Relaxed point defects in Y3Ni2Si3 (Cmcm)

Each is one defect in a periodic cell, named by the atoms that it adds and removes. Nearby atoms may have rearranged, and its site needn't be the most stable one. Unless it was free, the lattice is the bulk crystal's, which may come from another functional.

One interstitial N atom (NNi8Si12Y12), relaxed in r2SCAN with the lattice free:
33
Lattice="-2.049 -5.2513 0.0001 -4.0931 10.5011 -0.0003 10.2327 -26.253 -13.7138" pbc="T T T"
Si 6.154 -24.807 -13.175
Si 4.097 -19.768 -13.204
Ni 6.111 -18.835 -12.435
Ni 8.228 -24.134 -12.337
Y 6.178 -21.875 -12.19
Y 4.086 -16.651 -12.202
Y 4.107 -19.608 -10.255
Si 6.156 -17.557 -10.284
Y 2.061 -14.357 -10.269
Si 4.11 -12.306 -10.241
Y 4.131 -16.624 -8.335
Y 2.04 -11.4 -8.323
Ni 2.088 -8.383 -8.188
Ni 4.065 -13.584 -8.09
Si 2.05 -14.517 -7.321
Si 0.014 -9.056 -7.349
Si 4.115 -11.783 -6.315
Si 2.056 -6.778 -6.344
Ni 2.099 -12.765 -5.6
Ni -0.009 -7.342 -5.55
Y 1.879 -9.631 -5.233
Y 0.196 -4.427 -5.208
N 0.018 -9.93 -3.405
Si -0.06 -8.197 -3.405
Y 2.29 -6.784 -3.405
Si -1.968 -3.62 -3.405
Y -0.212 -1.325 -3.405
Y 0.196 -4.427 -1.603
Y -2.214 0.871 -1.578
Ni -4.102 3.159 -1.261
Ni -1.994 -2.264 -1.211
Si 0.022 -1.282 -0.495
Si -2.037 3.723 -0.467
